Relaxed structures from a DFT study of EtOH adsorbed on bare amorphous InGaZnO4

They can include metastable forms and reference structures, such as a clean host or a free molecule. Learned potentials proposed many of the starting structures, and made any amorphous part.

A slab (C2Ga12H12In12O52Zn12), relaxed in r2SCAN+rVV10 with the first 49 atoms held:
102
Lattice="10.829 0 0 0.3179 10.7511 0 0 0 32" pbc="T T F"
H 6.159 1.301 5.038
H 9.985 6.903 5
O 6.706 1.677 5.732
H 1.831 8.44 5.737
O 10.09 6.826 5.95
H 6.772 5.285 6.134
O 8.868 9.608 6.05
O 2.513 8.651 6.381
H 3.297 10.146 6.561
Zn 3.717 7.121 6.902
Zn 6.086 3.032 7.03
O 6.423 4.947 6.963
O 2.601 5.678 7.016
In 7.698 0.346 7.124
Zn 0.766 6.134 7.088
Ga 9.493 8.29 7.071
O 3.888 10.652 7.162
O 5.386 7.717 7.442
O 4.489 2.702 8.114
O 0.259 7.92 8.051
O 1.716 3.176 8.243
Zn 1.709 9.127 8.236
Ga 4.83 9.322 8.173
O 7.258 2.042 8.269
In 2.622 1.39 8.402
H 9.552 5.044 8.396
O 10.501 5.272 8.447
O 8.415 7.617 8.45
O 6.345 10.305 8.376
In 3.377 4.463 8.578
In 6.727 6.307 8.645
O 9.246 10.389 8.787
O 0.994 0.127 8.881
O 3.435 8.629 9.243
In 5.629 1.426 9.6
O 8.09 4.944 9.619
O 4.987 5.459 9.582
Ga 10.218 0.599 9.681
O 9.913 2.411 9.734
Zn 8.079 2.971 9.749
In 10.23 7.105 9.838
In 7.68 9.351 9.783
In 0.573 3.853 9.89
O 3.678 0.929 10.12
O 2.184 5.177 10.183
Zn 4.381 7.154 10.381
O 6.287 7.765 10.385
O 6.467 2.804 10.964
Zn 2.419 8.977 10.968
O 6.555 0.066 10.998
O 0.609 8.429 10.959
O 10.43 5.526 11.192
O 8.829 8.298 11.192
Zn 5.685 4.548 11.287
O 1.504 2.463 11.429
Ga 8.698 4.989 11.422
O 9.985 0.3 11.52
Ga 2.934 1.267 11.8
O 3.237 7.313 11.923
Ga 7.109 7.49 12.108
Ga 10.22 9.268 12.065
In 2.369 5.389 12.228
O 7.144 5.644 12.153
O 9.034 3.421 12.324
O 2.889 10.255 12.291
In 10.654 2.016 12.646
O 4.259 4.566 12.606
In 6.435 1.192 12.665
O 4.372 1.684 12.893
O 5.794 8.352 13.277
Zn 3.894 8.48 13.364
O 8.337 7.762 13.55
O 1.223 4.707 13.821
O 10.71 9.584 13.825
O 6.552 2.907 13.939
Ga 4.71 3.283 13.85
O 1.378 1.493 14.028
Zn 1.888 10.401 13.998
Ga 8.294 3.387 14.054
O 7.536 10.644 14.16
O 9.398 1.945 14.404
Ga 7.09 8.918 14.471
Zn 9.086 0.104 14.729
O 2.535 8.744 14.698
Zn 0.811 8.104 14.844
O 8.864 4.954 14.88
Ga 8.653 6.818 15.097
In 1.972 3.073 15.218
Ga 10.773 5.032 15.18
O 3.92 3.328 15.441
O 10.486 6.839 15.504
O 7.637 8.055 16.026
O 0.51 3.835 16.369
H 8.754 9.139 16.489
O 9.49 9.84 16.465
H 10.359 1.466 16.86
H 0.594 0.131 17.384
C 10.518 0.697 17.623
C 9.653 10.521 17.732
H 8.418 0.321 17.963
H 9.806 9.758 18.498
H 10.683 1.216 18.568

A slab (C2Ga12H12In12O52Zn12), relaxed in r2SCAN+rVV10 with the first 49 atoms held:
102
Lattice="10.829 0 0 0.3179 10.7511 0 0 0 32" pbc="T T F"
H 6.159 1.301 5.038
H 9.985 6.903 5
O 6.706 1.677 5.732
H 1.831 8.44 5.737
O 10.09 6.826 5.95
H 6.772 5.285 6.134
O 8.868 9.608 6.05
O 2.513 8.651 6.381
H 3.297 10.146 6.561
Zn 3.717 7.121 6.902
Zn 6.086 3.032 7.03
O 6.423 4.947 6.963
O 2.601 5.678 7.016
In 7.698 0.346 7.124
Zn 0.766 6.134 7.088
Ga 9.493 8.29 7.071
O 3.888 10.652 7.162
O 5.386 7.717 7.442
O 4.489 2.702 8.114
O 0.259 7.92 8.051
O 1.716 3.176 8.243
Zn 1.709 9.127 8.236
Ga 4.83 9.322 8.173
O 7.258 2.042 8.269
In 2.622 1.39 8.402
H 9.552 5.044 8.396
O 10.501 5.272 8.447
O 8.415 7.617 8.45
O 6.345 10.305 8.376
In 3.377 4.463 8.578
In 6.727 6.307 8.645
O 9.246 10.389 8.787
O 0.994 0.127 8.881
O 3.435 8.629 9.243
In 5.629 1.426 9.6
O 8.09 4.944 9.619
O 4.987 5.459 9.582
Ga 10.218 0.599 9.681
O 9.913 2.411 9.734
Zn 8.079 2.971 9.749
In 10.23 7.105 9.838
In 7.68 9.351 9.783
In 0.573 3.853 9.89
O 3.678 0.929 10.12
O 2.184 5.177 10.183
Zn 4.381 7.154 10.381
O 6.287 7.765 10.385
O 6.467 2.804 10.964
Zn 2.419 8.977 10.968
O 6.557 0.068 10.995
O 0.607 8.423 10.98
O 10.43 5.525 11.191
O 8.829 8.3 11.192
Zn 5.686 4.549 11.287
O 1.504 2.466 11.427
Ga 8.699 4.987 11.422
O 9.991 0.296 11.522
Ga 2.936 1.272 11.802
O 3.237 7.312 11.92
Ga 7.117 7.489 12.103
Ga 10.214 9.268 12.081
In 2.372 5.387 12.227
O 7.147 5.643 12.153
O 9.034 3.419 12.323
O 2.895 10.256 12.287
In 10.656 2.014 12.645
O 4.262 4.566 12.606
In 6.439 1.195 12.661
O 4.376 1.687 12.89
O 5.803 8.349 13.267
Zn 3.907 8.481 13.352
O 8.348 7.763 13.546
O 1.226 4.722 13.828
O 6.558 2.909 13.938
Ga 4.715 3.284 13.852
O 10.705 9.586 13.852
O 1.395 1.494 14.014
Zn 1.888 10.396 13.985
Ga 8.301 3.387 14.057
O 7.538 10.64 14.144
O 9.412 1.95 14.403
Ga 7.093 8.917 14.462
O 2.543 8.735 14.679
Zn 9.067 0.123 14.763
Zn 0.835 8.063 14.788
O 8.87 4.957 14.879
Ga 8.652 6.82 15.093
In 1.971 3.075 15.216
Ga 10.774 5.033 15.19
O 3.919 3.331 15.439
O 10.49 6.849 15.507
O 7.617 8.04 16.019
H 0.524 0.335 16.346
O 0.518 3.84 16.377
H 8.623 9.196 16.536
O 9.217 10.02 16.564
C 0.074 0.324 17.347
H 10.819 8.944 17.34
H 10.375 1.27 17.479
C 10.297 9.895 17.509
H 0.887 0.272 18.073
H 9.865 9.869 18.512

A slab (C2Ga12H12In12O52Zn12), relaxed in r2SCAN+rVV10 with the first 49 atoms held:
102
Lattice="10.829 0 0 0.3179 10.7511 0 0 0 32" pbc="T T F"
H 6.159 1.301 5.038
H 9.985 6.903 5
O 6.706 1.677 5.732
H 1.831 8.44 5.737
O 10.09 6.826 5.95
H 6.772 5.285 6.134
O 8.868 9.608 6.05
O 2.513 8.651 6.381
H 3.297 10.146 6.561
Zn 3.717 7.121 6.902
Zn 6.086 3.032 7.03
O 6.423 4.947 6.963
O 2.601 5.678 7.016
In 7.698 0.346 7.124
Zn 0.766 6.134 7.088
Ga 9.493 8.29 7.071
O 3.888 10.652 7.162
O 5.386 7.717 7.442
O 4.489 2.702 8.114
O 0.259 7.92 8.051
O 1.716 3.176 8.243
Zn 1.709 9.127 8.236
Ga 4.83 9.322 8.173
O 7.258 2.042 8.269
In 2.622 1.39 8.402
H 9.552 5.044 8.396
O 10.501 5.272 8.447
O 8.415 7.617 8.45
O 6.345 10.305 8.376
In 3.377 4.463 8.578
In 6.727 6.307 8.645
O 9.246 10.389 8.787
O 0.994 0.127 8.881
O 3.435 8.629 9.243
In 5.629 1.426 9.6
O 8.09 4.944 9.619
O 4.987 5.459 9.582
Ga 10.218 0.599 9.681
O 9.913 2.411 9.734
Zn 8.079 2.971 9.749
In 10.23 7.105 9.838
In 7.68 9.351 9.783
In 0.573 3.853 9.89
O 3.678 0.929 10.12
O 2.184 5.177 10.183
Zn 4.381 7.154 10.381
O 6.287 7.765 10.385
O 6.467 2.804 10.964
Zn 2.419 8.977 10.968
O 6.557 0.068 10.995
O 0.608 8.422 10.98
O 10.43 5.525 11.191
O 8.828 8.3 11.191
Zn 5.686 4.549 11.287
O 1.504 2.467 11.427
Ga 8.699 4.986 11.422
O 9.991 0.295 11.522
Ga 2.936 1.272 11.802
O 3.237 7.312 11.92
Ga 7.118 7.489 12.103
Ga 10.214 9.267 12.081
In 2.372 5.387 12.227
O 7.147 5.643 12.154
O 9.035 3.418 12.325
O 2.896 10.255 12.286
In 10.656 2.013 12.645
O 4.262 4.566 12.607
In 6.44 1.195 12.661
O 4.377 1.686 12.891
O 5.803 8.35 13.267
Zn 3.907 8.48 13.352
O 8.35 7.763 13.546
O 1.227 4.722 13.83
O 6.558 2.908 13.939
Ga 4.715 3.283 13.852
O 10.706 9.585 13.85
O 1.398 1.493 14.011
Zn 1.887 10.395 13.984
Ga 8.302 3.386 14.058
O 7.542 10.639 14.144
O 9.414 1.95 14.405
Ga 7.094 8.916 14.462
O 2.542 8.734 14.678
Zn 9.071 0.123 14.763
Zn 0.834 8.063 14.789
O 8.871 4.957 14.88
Ga 8.653 6.819 15.094
In 1.971 3.072 15.215
Ga 10.775 5.033 15.192
O 3.919 3.329 15.44
O 10.49 6.848 15.51
O 7.615 8.038 16.018
H 0.61 0.161 16.376
O 0.518 3.837 16.377
H 8.62 9.193 16.535
O 9.22 10.011 16.559
C 0.101 0.278 17.34
H 10.448 1.258 17.347
H 10.729 8.931 17.488
C 10.254 9.917 17.558
H 0.865 0.26 18.118
H 9.782 9.999 18.54
